Relaxed structures: Fm-3m ScSb(100) on P63/mmc Ru(10-10)

2 cells of ScSb(100) on 3 of Ru(10-10), with [011] along [0001]; the film is strained by +2.8% and −2.5% in the plane and +0.2% along its normal. The learned potential PET-MAD placed the film on the substrate, for up to three pairs of terminations. DFT then relaxed up to 6 Å on each side of the interface, with the rest of the substrate held and the rest of the film rigid, and the same atoms of each slab alone.

The strained slab of Fm-3m ScSb(100) alone (8 Sb and 8 Sc atoms), relaxed in r2SCAN+rVV10:
16
Lattice="0 4.2669 0 -8.0975 0 0 0 0 22.4" pbc="T T F"
Sb -4.716 1.079 6.673
Sb -0.667 1.079 6.673
Sc -6.74 3.212 6.942
Sc -2.692 3.212 6.942
Sc -4.716 1.076 9.67
Sc -0.667 1.076 9.67
Sb -6.74 3.21 9.793
Sb -2.691 3.21 9.793
Sb -4.714 1.073 12.628
Sb -0.666 1.073 12.628
Sc -6.737 3.206 12.721
Sc -2.689 3.206 12.721
Sc -4.717 1.078 15.453
Sc -0.668 1.078 15.453
Sb -6.739 3.208 15.751
Sb -2.69 3.208 15.751
